Relaxed crystal structures

ZnFeF4 (Cmmm), relaxed in r2SCAN+U:
{"group": "Cmmm", "cell": {"a": 6.653, "b": 6.655, "c": 3.219}, "sites": [["Zn", "2a", 0, 0, 0], ["Fe", "2c", 0.5, 0, 0.5], ["F", "4g", 0.2972, 0, 0], ["F", "4j", 0, 0.1962, 0.5]]}

Li2Fe3F8 (P4332), relaxed in r2SCAN+U:
{"group": "P4_332", "cell": {"a": 8.524}, "sites": [["Li", "8c", -0.0179, -0.0179, -0.0179], ["Fe", "12d", 0.125, 0.3499, 0.9001], ["F", "8c", 0.3974, 0.3974, 0.3974], ["F", "24e", 0.1383, 0.1399, 0.3899]]}

ZnFeF4 (P2/c), relaxed in r2SCAN+U:
{"group": "P2/c", "cell": {"a": 4.75, "b": 5.637, "c": 5.271, "beta": 89.61}, "sites": [["Fe", "2e", 0, 0.1595, 0.25], ["Zn", "2f", 0.5, 0.6562, 0.25], ["F", "4g", 0.2345, 0.1161, 0.9106], ["F", "4g", 0.2751, 0.3844, 0.4232]]}
